Relaxed surfaces of Zr3N2Pd2 (R-3m)

Miller indices refer to the conventional cell with roughly a = 3.2 Å, c = 33.7 Å. A slab's termination, or an adsorbate's site, needn't be the most stable one. Unless it was free, the lattice is the bulk crystal's, which may come from another functional.

A (0001) slab (2 N, 2 Pd and 3 Zr atoms), relaxed in PBEsol:
7
Lattice="3.1719 0 0 -1.586 2.747 0 0 0 24.4257" pbc="T T F"
Pd 0 0 7.534
Zr 0 1.831 9.582
N 1.586 0.916 10.871
Zr 0 0 12.213
N 0 1.831 13.555
Zr 1.586 0.916 14.844
Pd 0 0 16.891

A (10-17) slab (10 N, 10 Pd and 15 Zr atoms), relaxed in PBEsol with the first 7 atoms held:
35
Lattice="3.1719 0 0 -1.586 13.2244 0 0 0 25.2592" pbc="T T F"
Zr 1.586 7.368 12.305
Pd 0 5.108 12.511
N 0 8.943 12.479
Zr 1.586 10.562 12.63
Pd 1.586 2.791 12.748
N 0 12.18 12.78
Zr 0 0.531 12.954
Zr 1.586 4.917 7.467
N 0 6.406 7.471
Zr 1.586 7.957 7.874
N 0 9.605 7.878
Pd 1.587 0.395 8.249
Pd 0 2.875 8.24
Zr 1.585 11.084 8.183
Zr 0 6.096 9.823
N 1.586 7.67 10.05
Zr 0 9.279 10.227
Pd 1.586 3.969 10.286
N 1.586 10.884 10.361
Zr -0.001 12.46 10.544
Pd 0 1.603 10.576
Pd 1.586 6.296 14.683
Zr 0.001 8.663 14.715
N 1.586 10.239 14.898
Pd 0 3.929 14.973
Zr 0 11.845 15.032
N 0 0.229 15.209
Zr 1.586 1.803 15.437
Pd 1.586 5.023 17.019
Pd -0.001 7.504 17.01
Zr 1.587 10.04 17.076
N 0 11.518 17.381
Zr 1.586 13.166 17.385
N 1.586 1.493 17.789
Zr 0 2.982 17.792

A (1 0 -1 10) slab (10 N, 10 Pd and 15 Zr atoms), relaxed in PBEsol with the first 9 atoms held:
35
Lattice="3.1719 0 0 0 14.7527 0 0 0 25.1578" pbc="T T F"
Pd 1.586 9.353 11.196
Pd 0 7.105 11.808
Zr 1.586 4.909 12.379
N 0 3.326 12.463
Zr 1.586 1.705 12.579
N 0 0.084 12.694
Zr 1.586 13.254 12.779
Pd 0 11.058 13.35
Pd 1.586 8.81 13.961
Pd 0 3.688 7.726
Zr 1.586 1.37 8.131
N 0 14.626 8.072
N 0 11.419 8.207
Zr 1.586 9.954 8.409
Zr 1.586 13.008 8.356
Pd 0 7.982 9.308
Pd 1.586 5.598 9.777
Zr 0 3.222 10.23
N 1.586 1.604 10.278
Zr 0 14.729 10.446
N 1.586 13.107 10.542
Zr 0 11.496 10.588
N 1.586 5.055 14.616
Zr 0 6.667 14.57
Zr 0 3.434 14.712
Zr 0 0.188 14.928
N 1.586 1.806 14.88
Pd 1.586 12.565 15.38
Pd 0 10.181 15.849
Zr 1.586 8.209 16.748
Zr 1.586 5.155 16.802
Zr 1.586 2.04 17.027
N 0 6.743 16.95
N 0 3.536 17.085
Pd 0 14.474 17.432
